Relaxed structures from a DFT study of an O vacancy holding one H in amorphous In-Ga-Zn oxide (In:Ga:Zn = 10:1:1)

They can include metastable forms and reference structures, such as a clean host or a free molecule. Learned potentials proposed many of the starting structures, and made any amorphous part.

A periodic cell (Ga6HIn60O104Zn6, charge +1), relaxed in r2SCAN:
177
Lattice="13.3122 0 0 0 13.3122 0 0 0 13.3122" pbc="T T T"
In 2.231 2.809 0.381
In 12.096 8.718 0.366
Zn 7.123 6.007 0.485
O 2.915 0.765 0.613
In 9.998 3.642 0.767
O 9.081 5.567 0.844
O 10.033 8.155 0.753
In 7.529 12.565 0.841
O 6.45 4.119 0.897
O 1.201 11.713 0.918
In 8.027 8.858 0.985
O 5.832 9.244 1.004
O 6.252 0.947 1.1
O 11.005 1.701 1.062
O 3.672 4.172 1.06
Zn 12.95 1.973 1.196
In 2.703 6.115 1.181
O 3.326 8.105 1.213
Zn 5.009 11 1.158
In 12.385 12.158 1.225
Ga 7.32 2.507 1.348
In 1.961 9.75 1.401
O 11.817 4.621 1.551
O 8.282 10.757 1.594
O 12.49 7.304 1.818
O 12.015 10.245 1.838
In 10.647 6.457 1.994
O 0.146 0.374 2.15
O 3.444 11.087 2.203
O 1.271 2.85 2.279
O 7.147 7.278 2.253
O 8.866 2.897 2.465
In 5.067 7.972 2.52
In 2.228 12.93 2.505
In 5.316 4.335 2.721
O 8.148 13.278 2.791
In 9.976 1.129 2.94
O 1.504 5.861 2.911
O 4.238 6.145 3.018
O 6.383 2.54 3.129
O 5.927 11.726 3.078
O 11.085 12.631 3.06
In 13.153 4.121 3.216
O 1.435 9.092 3.383
In 5.939 0.529 3.504
O 3.844 0.577 3.594
In 0.176 7.486 3.572
In 8 11.272 3.58
Ga 7.851 6.493 3.742
O 9.666 6.337 3.783
In 11.341 10.503 3.791
O 11.813 2.413 3.902
In 2.551 2.347 4.117
In 12.716 0.392 4.205
O 3.956 3.837 4.21
O 6.923 4.97 4.209
Ga 2.836 5.336 4.18
O 9.424 9.77 4.168
In 4.297 10.938 4.197
O 4.837 8.939 4.337
O 1.417 0.669 4.449
O 12.485 5.799 4.444
O 2.328 11.529 4.574
In 7.829 2.95 4.656
O 1.322 3.978 4.8
O 12.303 8.858 4.816
O 9.368 1.357 4.965
O 12.772 11.611 4.954
In 0.958 10.064 5.243
O 7.412 7.388 5.307
O 6.612 1.094 5.514
In 10.649 5.586 5.473
O 7.628 11.462 5.572
O 2.696 6.272 5.744
O 9.412 3.945 5.819
In 8.737 8.856 5.886
In 2.777 13.12 5.858
In 11.062 2.422 5.981
In 4.108 7.978 6.038
O 3.242 1.789 6.222
In 0.585 5.334 6.198
O 4.604 11.757 6.194
O 12.327 0.783 6.267
In 8.563 13.293 6.335
In 6.722 5.649 6.37
O 2.511 9.305 6.535
O 6.887 3.533 6.625
O 10.108 7.326 6.63
O 11.941 4.353 6.707
In 5.237 2.24 6.804
O 0.382 7.308 6.779
In 11.952 8.346 6.896
O 10.219 11.955 6.931
In 12.323 12.11 7.003
O 5.029 6.45 7.081
In 6.408 10.847 7.207
O 13.242 10.075 7.301
Zn 2.243 2.812 7.622
Zn 3.418 5.405 7.61
O 5.032 9.254 7.599
O 9.791 1.647 7.662
O 8.089 9.559 7.687
O 2.06 12.371 7.704
In 3.508 10.837 7.85
In 8.666 3.421 7.907
O 1.215 4.417 7.935
O 4.08 3.656 7.993
O 8.011 5.526 8.07
O 7.585 12.518 8.063
In 1.472 8.393 8.208
H 11.858 10.074 8.461
O 11.036 9.548 8.576
In 9.361 11.004 8.575
O 5.4 1.419 8.732
In 9.752 6.484 8.701
In 12.465 4.524 8.835
O 2.82 6.792 8.848
O 11.815 6.761 8.812
O 12.581 12.729 9.042
O 5.2 11.669 9.119
In 11.112 1.034 9.233
O 10.287 4.403 9.158
Ga 6.251 13.217 9.167
O 2.267 1.831 9.305
O 12.617 2.477 9.381
O 2.901 9.613 9.414
In 4.524 8.038 9.454
In 1.353 13.188 9.498
O 6.427 7.213 9.683
O 7.839 3.203 9.857
In 4.181 2.71 9.989
In 6.872 5.208 9.953
O 10.13 12.486 10.046
O 0.624 8.087 10.17
O 9.579 7.768 10.357
In 11.81 8.26 10.393
O 8.256 10.579 10.383
O 4.995 4.662 10.548
In 7.578 8.639 10.645
O 0.275 4.827 10.656
O 7.125 0.114 10.784
In 0.883 2.697 10.829
Ga 9.621 3.784 10.826
In 1.807 6.267 10.79
O 10.078 1.929 10.86
O 1.047 11.396 10.891
In 12.142 11.418 10.925
Ga 8.539 12.261 11.032
O 5.571 9.303 11.061
In 4.779 11.213 11.2
O 8.456 5.223 11.327
O 3.255 7.668 11.336
In 1.845 9.454 11.343
O 0.827 0.687 11.375
Zn 7.385 2.021 11.373
O 3.69 12.994 11.353
O 2.865 3.279 11.699
O 5.464 2.309 11.834
O 10.809 4.339 12.22
O 11.765 7.052 12.214
In 9.641 6.655 12.308
In 1.91 12.618 12.486
In 10.36 0.866 12.582
In 4.866 4.322 12.599
O 7.738 7.734 12.577
O 3.388 10.302 12.589
O 11.849 12.68 12.615
In 4.653 8.309 12.748
O 8.999 12.62 12.75
In 12.765 5.061 12.753
In 4.81 0.64 12.89
O 1.419 5.842 12.897
O 0.229 3.016 12.965
O 5.793 11.988 13.009
O 8.464 2.29 13.092
O 0.731 9.116 13.121
O 5.221 6.338 13.297

A periodic cell (Ga6HIn60O104Zn6, charge +1), relaxed in HSE06:
177
Lattice="13.3122 0 0 0 13.3122 0 0 0 13.3122" pbc="T T T"
In 2.231 2.823 0.375
In 12.097 8.708 0.388
Zn 7.131 5.998 0.494
O 2.907 0.792 0.606
In 10.002 3.629 0.756
O 9.092 5.559 0.819
O 10.029 8.152 0.78
In 7.54 12.572 0.833
O 6.432 4.11 0.911
O 1.22 11.724 0.904
O 11.006 1.688 1.047
O 3.65 4.207 1.03
In 8.024 8.846 1.003
O 5.818 9.211 1.024
O 6.263 0.943 1.102
Zn 12.95 1.981 1.202
In 2.658 6.114 1.179
O 3.316 8.08 1.221
Zn 5.056 10.989 1.22
In 12.404 12.161 1.222
Ga 7.326 2.505 1.346
In 1.979 9.757 1.387
O 11.815 4.615 1.554
O 8.218 10.744 1.61
O 12.467 7.306 1.84
O 11.982 10.264 1.822
In 10.641 6.437 1.983
O 0.165 0.367 2.148
O 3.441 11.09 2.21
O 1.255 2.866 2.271
O 7.151 7.264 2.265
O 8.877 2.886 2.445
In 5.059 7.95 2.529
In 2.242 12.943 2.485
In 5.315 4.323 2.725
O 8.162 13.272 2.771
In 9.976 1.131 2.942
O 1.503 5.884 2.919
O 4.25 6.13 3.014
O 6.398 2.539 3.129
O 5.909 11.746 3.105
O 11.102 12.652 3.053
In 13.145 4.125 3.222
O 1.397 9.119 3.367
In 5.923 0.543 3.51
O 3.832 0.603 3.555
In 0.169 7.497 3.571
In 7.997 11.296 3.583
Ga 7.859 6.458 3.74
O 9.674 6.309 3.773
In 11.351 10.507 3.781
O 11.814 2.407 3.903
In 2.535 2.344 4.123
In 12.724 0.391 4.196
O 3.929 3.829 4.17
O 6.923 4.952 4.223
Ga 2.835 5.34 4.173
O 9.433 9.823 4.207
In 4.284 10.934 4.206
O 4.807 8.932 4.332
O 1.419 0.666 4.461
O 12.495 5.803 4.451
O 2.335 11.533 4.599
In 7.814 2.942 4.678
O 1.317 3.985 4.788
O 12.304 8.859 4.814
O 12.763 11.61 4.944
O 9.347 1.361 4.965
In 0.957 10.076 5.244
O 7.452 7.358 5.306
O 6.586 1.131 5.51
In 10.658 5.572 5.469
O 7.59 11.55 5.544
O 2.694 6.273 5.736
O 9.413 3.944 5.821
In 8.78 8.807 5.872
In 2.768 13.119 5.876
In 11.053 2.416 5.972
In 4.104 7.988 6.048
O 12.306 0.773 6.242
O 3.259 1.778 6.221
In 0.589 5.334 6.192
O 4.596 11.743 6.2
In 8.554 13.304 6.342
In 6.746 5.645 6.382
O 2.504 9.299 6.544
O 10.145 7.31 6.626
O 6.895 3.538 6.656
O 11.941 4.344 6.697
In 5.241 2.243 6.832
O 0.377 7.293 6.814
In 11.971 8.354 6.889
O 10.195 11.985 6.944
O 5.041 6.446 7.029
In 12.286 12.112 6.983
In 6.41 10.856 7.167
O 13.228 10.095 7.272
Zn 2.25 2.806 7.635
Zn 3.44 5.413 7.605
O 5.036 9.264 7.601
O 8.094 9.593 7.608
O 9.803 1.665 7.667
O 2.099 12.38 7.729
In 8.682 3.432 7.918
O 1.202 4.408 7.915
In 3.519 10.834 7.869
O 4.076 3.652 8.002
O 7.55 12.516 8.049
O 8.031 5.536 8.084
In 1.49 8.373 8.212
H 11.834 10.078 8.444
O 11.02 9.546 8.527
In 9.35 10.998 8.559
O 5.398 1.417 8.749
In 9.775 6.475 8.722
In 12.477 4.51 8.824
O 11.817 6.762 8.842
O 2.84 6.792 8.855
O 12.573 12.733 9.019
In 11.116 1.036 9.234
O 10.307 4.398 9.156
O 5.175 11.665 9.16
Ga 6.23 13.2 9.176
O 2.27 1.822 9.314
O 12.624 2.475 9.384
O 2.896 9.598 9.412
In 4.519 8.052 9.48
In 1.327 13.19 9.487
O 6.418 7.221 9.694
O 7.875 3.216 9.874
In 4.184 2.71 9.999
In 6.903 5.227 9.969
O 10.127 12.476 10.03
O 0.629 8.093 10.168
O 9.573 7.782 10.345
In 11.81 8.276 10.395
O 8.247 10.575 10.356
O 5.054 4.624 10.556
O 0.288 4.825 10.644
In 7.571 8.642 10.655
O 7.133 0.108 10.772
In 0.892 2.696 10.824
Ga 9.643 3.777 10.825
In 1.785 6.287 10.794
O 10.113 1.917 10.871
O 1.047 11.402 10.893
In 12.144 11.392 10.918
Ga 8.543 12.256 11.012
O 5.567 9.298 11.082
In 4.777 11.2 11.241
O 8.505 5.249 11.301
O 3.245 7.657 11.341
In 1.834 9.459 11.345
O 0.822 0.689 11.357
Zn 7.37 2.018 11.369
O 3.693 12.967 11.409
O 2.864 3.286 11.689
O 5.448 2.293 11.853
O 10.827 4.311 12.225
O 11.749 7.067 12.218
In 9.64 6.685 12.306
In 1.892 12.642 12.476
In 10.37 0.845 12.578
In 4.87 4.325 12.597
O 7.768 7.767 12.577
O 3.386 10.251 12.589
O 11.843 12.645 12.614
In 12.758 5.044 12.732
O 8.992 12.621 12.734
In 4.637 8.297 12.757
In 4.806 0.634 12.917
O 1.382 5.86 12.896
O 0.245 3.015 12.956
O 5.788 11.984 13.042
O 8.462 2.299 13.085
O 0.718 9.135 13.131
O 5.262 6.337 13.248

A periodic cell (Ga6HIn60O104Zn6, charge +1), relaxed in r2SCAN:
177
Lattice="13.3122 0 0 0 13.3122 0 0 0 13.3122" pbc="T T T"
O 5.143 6.339 0.018
In 2.22 2.778 0.394
In 11.922 8.717 0.363
Zn 7.097 5.994 0.46
O 2.896 0.732 0.621
In 9.997 3.627 0.745
O 9.941 8.113 0.791
O 1.132 11.619 0.844
In 7.556 12.601 0.796
O 6.427 4.124 0.884
O 9.068 5.538 0.852
O 11.01 1.685 1.048
In 7.97 8.852 0.985
O 5.789 9.241 0.996
O 6.241 0.952 1.091
O 3.649 4.15 1.071
Zn 12.947 1.969 1.215
In 2.696 6.094 1.169
O 3.284 8.107 1.19
Zn 5.1 11.04 1.23
In 12.319 12.193 1.214
Ga 7.312 2.517 1.343
O 11.812 4.617 1.545
In 2.054 9.769 1.475
O 8.225 10.762 1.571
O 12.447 7.333 1.797
O 11.947 10.261 1.785
In 10.623 6.42 2.013
O 0.17 0.337 2.143
O 7.114 7.255 2.244
O 3.46 11.164 2.183
O 1.252 2.836 2.29
O 8.865 2.905 2.452
In 5.052 7.947 2.496
In 2.219 12.954 2.525
In 5.294 4.334 2.723
O 8.149 13.295 2.753
In 9.969 1.147 2.943
O 1.473 5.875 2.896
O 4.2 6.145 3.003
O 11.067 12.639 3.034
O 6.378 2.553 3.105
O 5.922 11.742 3.078
In 13.137 4.121 3.219
O 1.407 9.094 3.367
In 5.928 0.548 3.503
O 3.83 0.609 3.6
In 0.128 7.493 3.564
In 8.01 11.302 3.563
Ga 7.823 6.475 3.736
O 9.639 6.34 3.799
In 11.326 10.502 3.773
O 11.808 2.389 3.893
In 2.531 2.368 4.141
O 9.402 9.775 4.142
In 12.701 0.369 4.224
O 3.932 3.86 4.219
O 6.891 4.962 4.215
Ga 2.796 5.351 4.181
In 4.305 10.96 4.209
O 4.815 8.952 4.288
O 12.453 5.798 4.422
O 1.395 0.689 4.468
O 2.329 11.558 4.538
In 7.801 2.939 4.673
O 1.299 4.008 4.806
O 12.274 8.871 4.801
O 12.752 11.612 4.923
O 9.353 1.342 4.969
In 0.967 10.086 5.217
O 7.382 7.385 5.294
O 6.57 1.147 5.489
In 10.64 5.591 5.491
O 7.624 11.537 5.543
O 2.664 6.302 5.737
O 9.402 3.935 5.813
In 8.757 8.814 5.856
In 2.772 13.14 5.858
In 11.055 2.412 5.978
In 4.132 7.99 6.007
O 3.214 1.813 6.23
In 0.545 5.37 6.209
O 4.614 11.796 6.173
O 12.28 0.738 6.283
In 6.711 5.657 6.383
In 8.636 13.268 6.384
O 2.553 9.311 6.482
O 6.873 3.55 6.642
O 10.132 7.322 6.629
O 11.93 4.335 6.7
In 5.217 2.258 6.8
O 0.285 7.339 6.786
In 11.922 8.519 6.94
O 10.233 11.879 6.937
In 12.327 12.039 7.038
O 5.011 6.466 7.083
O 0.056 10.127 7.21
In 6.46 10.87 7.197
Zn 2.223 2.84 7.627
Zn 3.386 5.417 7.583
O 5.071 9.275 7.559
O 8.092 9.549 7.634
O 9.778 1.631 7.657
O 2.101 12.393 7.715
In 3.545 10.853 7.811
In 8.656 3.42 7.9
O 1.198 4.444 7.933
O 4.067 3.679 7.989
O 8.004 5.538 8.074
In 1.461 8.414 8.139
O 7.576 12.534 8.061
O 11.054 9.428 8.626
In 9.491 10.83 8.593
O 5.369 1.424 8.724
In 9.758 6.5 8.676
O 2.797 6.81 8.817
In 12.438 4.525 8.851
O 11.816 6.648 8.893
O 12.602 12.754 9.048
O 5.194 11.674 9.122
Ga 6.239 13.228 9.146
In 11.114 1.038 9.216
O 10.243 4.376 9.15
O 2.258 1.859 9.311
O 2.923 9.601 9.332
O 12.612 2.485 9.392
In 4.532 8.028 9.391
In 1.367 13.206 9.493
O 6.409 7.197 9.686
O 7.808 3.184 9.839
In 6.862 5.192 9.95
In 4.175 2.721 9.984
O 10.142 12.471 10.008
O 0.617 8.122 10.143
In 11.777 8.276 10.314
O 9.523 7.7 10.386
O 8.272 10.545 10.362
O 4.976 4.668 10.552
O 0.284 4.82 10.673
In 1.778 6.289 10.745
In 7.563 8.617 10.654
O 7.111 0.102 10.771
O 10.069 1.928 10.85
In 0.878 2.705 10.842
Ga 9.592 3.774 10.819
In 12.106 11.428 10.838
O 1.034 11.383 10.892
O 5.558 9.302 11.05
Ga 8.537 12.25 10.961
In 1.912 9.467 11.206
In 4.805 11.223 11.206
O 3.241 7.678 11.298
O 0.844 0.692 11.378
Zn 7.373 2.009 11.364
O 8.388 5.156 11.387
O 3.69 12.99 11.354
O 2.865 3.271 11.727
O 5.455 2.305 11.827
O 10.797 4.376 12.202
O 11.738 7.112 12.208
In 9.613 6.609 12.302
In 1.914 12.617 12.478
In 10.357 0.852 12.559
In 4.84 4.312 12.598
O 7.685 7.697 12.589
O 3.345 10.29 12.555
O 11.854 12.681 12.581
In 12.762 5.084 12.749
In 4.631 8.308 12.723
O 9.006 12.596 12.692
In 4.803 0.64 12.888
O 1.379 5.952 12.888
O 0.224 3.029 12.98
O 5.791 11.99 13.011
O 8.458 2.265 13.089
O 0.629 9.282 13.082
H 0.508 10.255 13.125

A periodic cell (Ga6HIn60O104Zn6, charge +1), relaxed in HSE06:
177
Lattice="13.3122 0 0 0 13.3122 0 0 0 13.3122" pbc="T T T"
In 2.218 2.792 0.391
In 11.918 8.717 0.378
Zn 7.103 5.992 0.46
O 2.886 0.756 0.614
In 10.003 3.621 0.736
O 9.082 5.537 0.824
O 9.938 8.122 0.816
O 1.143 11.619 0.829
In 7.561 12.601 0.79
O 6.412 4.121 0.886
O 11.012 1.679 1.037
O 3.628 4.181 1.042
In 7.966 8.841 1.004
O 5.776 9.212 1.011
O 6.25 0.948 1.087
Zn 12.945 1.973 1.22
In 2.657 6.096 1.168
O 3.276 8.087 1.199
In 12.333 12.197 1.218
Ga 7.32 2.517 1.334
Zn 5.128 11.024 1.266
O 11.81 4.617 1.549
In 2.071 9.771 1.464
O 8.159 10.749 1.594
O 12.422 7.34 1.812
O 11.922 10.278 1.776
In 10.614 6.411 1.999
O 0.191 0.326 2.144
O 3.458 11.166 2.188
O 1.229 2.851 2.283
O 7.115 7.242 2.258
O 8.878 2.897 2.427
In 5.046 7.93 2.503
In 2.228 12.962 2.512
In 5.29 4.325 2.72
O 8.171 13.294 2.722
In 9.965 1.155 2.95
O 1.472 5.899 2.901
O 4.208 6.132 2.992
O 11.084 12.66 3.033
O 6.393 2.561 3.085
O 5.907 11.774 3.107
In 13.126 4.127 3.223
O 1.376 9.118 3.349
In 5.891 0.576 3.494
O 3.802 0.644 3.554
In 0.123 7.502 3.554
In 8.01 11.341 3.571
Ga 7.827 6.439 3.735
O 9.642 6.303 3.783
In 11.336 10.506 3.766
O 11.8 2.381 3.897
In 2.506 2.367 4.149
In 12.704 0.365 4.218
O 3.901 3.852 4.175
O 6.883 4.945 4.234
Ga 2.795 5.356 4.173
O 9.412 9.829 4.184
In 4.301 10.961 4.216
O 4.792 8.951 4.281
O 12.46 5.803 4.427
O 1.387 0.689 4.489
O 2.34 11.569 4.551
In 7.764 2.92 4.706
O 1.289 4.019 4.792
O 12.277 8.87 4.79
O 12.749 11.607 4.915
O 9.319 1.334 4.98
In 0.977 10.1 5.209
O 7.424 7.357 5.294
O 6.479 1.219 5.453
In 10.641 5.566 5.48
O 7.619 11.631 5.527
O 2.666 6.303 5.729
O 9.394 3.922 5.816
In 8.796 8.773 5.845
In 2.76 13.143 5.875
In 11.043 2.406 5.971
In 4.135 8.007 6.017
O 3.21 1.808 6.23
In 0.542 5.368 6.202
O 4.607 11.788 6.175
O 12.245 0.72 6.26
In 6.734 5.655 6.397
In 8.703 13.251 6.428
O 2.553 9.31 6.487
O 10.163 7.295 6.619
O 6.876 3.557 6.684
O 11.924 4.322 6.684
In 5.202 2.272 6.822
O 0.283 7.324 6.821
In 11.944 8.518 6.906
O 5.026 6.471 7.036
O 10.247 11.866 6.98
In 12.327 12.038 7.032
O 0.052 10.136 7.184
In 6.474 10.894 7.157
Zn 2.218 2.838 7.644
Zn 3.405 5.433 7.573
O 5.085 9.298 7.559
O 8.11 9.591 7.564
O 9.793 1.631 7.667
O 2.126 12.396 7.732
In 3.564 10.858 7.83
In 8.668 3.421 7.912
O 1.174 4.438 7.914
O 4.051 3.683 7.996
O 7.534 12.557 8.038
O 8.023 5.549 8.087
In 1.477 8.406 8.136
O 11.041 9.359 8.581
In 9.52 10.779 8.606
O 5.357 1.432 8.737
In 9.785 6.489 8.685
In 12.447 4.511 8.843
O 2.812 6.817 8.82
O 11.821 6.612 8.943
O 12.603 12.752 9.039
O 10.254 4.359 9.142
In 11.126 1.034 9.229
O 5.17 11.681 9.162
Ga 6.215 13.225 9.15
O 2.26 1.849 9.321
O 2.922 9.594 9.328
O 12.62 2.483 9.397
In 4.528 8.045 9.412
In 1.353 13.204 9.49
O 6.395 7.203 9.697
O 7.838 3.192 9.854
In 4.173 2.725 9.992
In 6.892 5.207 9.96
O 10.144 12.457 9.995
O 0.624 8.133 10.136
In 11.782 8.283 10.307
O 8.275 10.532 10.342
O 9.511 7.706 10.37
O 5.032 4.632 10.559
O 0.305 4.816 10.666
In 1.756 6.312 10.747
In 7.555 8.614 10.664
O 7.12 0.096 10.755
In 0.888 2.703 10.839
Ga 9.612 3.765 10.816
O 10.105 1.917 10.862
O 1.045 11.392 10.898
In 12.111 11.406 10.858
Ga 8.54 12.244 10.938
O 5.556 9.298 11.068
In 1.907 9.477 11.202
In 4.803 11.214 11.239
O 3.227 7.673 11.298
O 0.841 0.695 11.364
Zn 7.355 2.005 11.359
O 8.43 5.175 11.366
O 3.689 12.963 11.408
O 2.867 3.274 11.72
O 5.439 2.288 11.844
O 10.816 4.356 12.206
O 11.719 7.133 12.212
In 9.615 6.633 12.293
In 1.896 12.641 12.477
In 10.354 0.837 12.564
In 4.842 4.313 12.595
O 7.715 7.722 12.592
O 3.349 10.241 12.559
O 11.845 12.665 12.593
In 12.76 5.065 12.729
In 4.613 8.297 12.728
O 8.99 12.597 12.675
In 4.797 0.634 12.91
O 1.35 5.962 12.888
O 0.24 3.028 12.972
O 5.787 11.986 13.036
O 8.459 2.276 13.077
O 0.618 9.292 13.093
H 0.51 10.263 13.141
O 5.176 6.339 13.284

A periodic cell (Ga6HIn60O104Zn6, charge +1), relaxed in r2SCAN:
177
Lattice="13.3122 0 0 0 13.3122 0 0 0 13.3122" pbc="T T T"
O 4.934 6.272 0.127
In 2.213 2.737 0.434
In 12.047 8.677 0.44
O 2.886 0.674 0.559
Zn 7.059 5.955 0.56
O 9.998 8.091 0.712
In 10.02 3.63 0.797
In 7.993 8.914 0.771
In 7.455 12.516 0.77
O 6.428 4.115 0.856
O 9.1 5.506 0.92
O 5.774 9.247 0.948
O 6.222 0.94 0.997
O 1.117 11.687 0.977
O 10.974 1.69 1.074
O 3.662 4.058 1.13
Zn 4.949 11.001 1.111
In 2.778 6.098 1.177
O 3.274 8.157 1.21
Zn 12.908 1.967 1.252
Ga 7.297 2.486 1.319
In 12.332 12.154 1.312
In 1.888 9.738 1.422
O 11.852 4.615 1.55
O 8.212 10.756 1.607
O 12.449 7.295 1.892
O 11.952 10.228 1.874
In 10.615 6.439 2.046
O 0.128 0.37 2.198
O 7.117 7.276 2.22
O 3.404 11.078 2.184
O 1.24 2.829 2.311
O 8.835 2.887 2.457
In 5.062 7.973 2.492
In 2.188 12.903 2.551
In 5.271 4.31 2.722
O 8.107 13.307 2.704
In 9.926 1.114 2.938
O 1.504 5.876 2.908
O 6.345 2.533 3.045
O 4.225 6.15 3.032
O 5.896 11.75 3.02
O 11.046 12.632 3.099
In 13.159 4.154 3.233
O 1.398 9.098 3.404
In 5.901 0.534 3.472
O 3.796 0.6 3.587
In 0.158 7.492 3.629
In 7.995 11.309 3.553
Ga 7.81 6.472 3.701
O 9.637 6.39 3.842
O 11.803 2.43 3.882
In 11.337 10.503 3.852
O 9.414 9.785 4.138
In 12.691 0.408 4.244
In 2.51 2.365 4.15
O 6.894 4.944 4.181
Ga 2.817 5.354 4.2
In 4.314 10.931 4.165
O 3.933 3.848 4.253
O 4.861 8.94 4.307
O 1.392 0.677 4.516
O 12.472 5.814 4.476
In 7.769 2.924 4.643
O 2.351 11.547 4.556
O 1.304 4.018 4.829
O 12.281 8.87 4.889
O 12.792 11.634 4.945
O 9.332 1.349 4.961
In 0.993 10.087 5.248
O 7.372 7.358 5.28
O 6.5 1.195 5.429
In 10.644 5.613 5.528
O 7.666 11.604 5.521
O 9.381 3.962 5.809
O 2.689 6.306 5.762
In 8.8 8.746 5.79
In 2.855 13.132 5.833
In 11.027 2.463 5.93
In 4.182 7.991 6.024
O 4.666 11.758 6.138
In 0.56 5.388 6.231
O 12.218 0.779 6.277
O 3.199 1.815 6.25
In 6.706 5.641 6.356
In 8.734 13.246 6.393
O 2.597 9.298 6.515
O 6.861 3.552 6.62
O 11.941 4.324 6.696
O 10.168 7.346 6.688
In 5.205 2.267 6.778
O 0.335 7.347 6.879
In 11.973 8.524 7.027
O 10.339 11.869 7.006
In 12.436 12.094 7.045
O 5.044 6.476 7.119
O 0.096 10.15 7.241
In 6.557 10.873 7.197
O 8.221 9.567 7.544
O 9.747 1.64 7.625
Zn 2.228 2.857 7.625
Zn 3.405 5.448 7.601
O 5.146 9.274 7.586
O 2.21 12.384 7.711
In 3.62 10.819 7.797
In 8.607 3.421 7.899
O 4.071 3.701 7.989
O 1.204 4.448 7.951
O 7.581 12.601 8.005
O 7.963 5.542 8.078
In 1.529 8.444 8.203
In 9.654 10.736 8.6
O 5.316 1.411 8.701
In 9.69 6.467 8.715
In 12.457 4.492 8.841
O 11.775 6.535 8.807
O 2.862 6.826 8.879
O 11.254 9.402 8.855
O 12.783 12.988 8.936
In 11.102 1.112 9.127
O 10.235 4.322 9.119
O 5.232 11.686 9.101
Ga 6.265 13.256 9.114
O 2.267 1.917 9.352
In 4.598 8.062 9.438
O 2.95 9.652 9.415
O 12.589 2.512 9.471
In 1.727 13.202 9.534
O 7.728 3.197 9.804
O 6.505 7.283 9.785
In 4.206 2.773 9.967
In 6.869 5.245 10
O 8.235 10.63 10.118
O 10.323 12.466 10.072
O 0.611 8.058 10.152
In 11.825 7.962 10.309
O 9.572 7.691 10.443
O 4.964 4.724 10.599
O 7.186 0.13 10.705
O 0.306 4.807 10.684
O 10.051 1.894 10.83
Ga 9.65 3.745 10.814
In 1.838 6.239 10.792
In 0.861 2.641 10.882
In 7.608 8.723 10.879
O 0.945 11.299 10.867
Ga 8.59 12.237 10.903
In 12.421 12.262 10.88
O 5.509 9.306 11.112
In 4.7 11.209 11.115
O 3.538 13.007 11.157
O 0.73 0.517 11.346
Zn 7.38 2.015 11.323
O 8.486 5.124 11.32
In 1.793 9.408 11.339
O 3.203 7.715 11.359
O 5.452 2.294 11.772
O 2.864 3.196 11.757
O 10.835 4.33 12.227
O 11.778 7.061 12.223
In 9.609 6.559 12.356
H 8.194 9.817 12.395
O 3.209 10.5 12.537
In 1.951 12.439 12.525
In 10.199 0.889 12.622
In 4.808 4.266 12.63
O 7.571 7.386 12.652
O 8.919 12.586 12.662
O 11.716 12.705 12.743
In 4.748 0.646 12.8
In 12.799 5.03 12.773
In 4.637 8.236 12.754
O 1.448 5.815 12.916
O 5.66 12.009 12.924
O 0.224 2.942 12.975
O 8.461 2.291 13.067
O 0.629 9.147 13.109
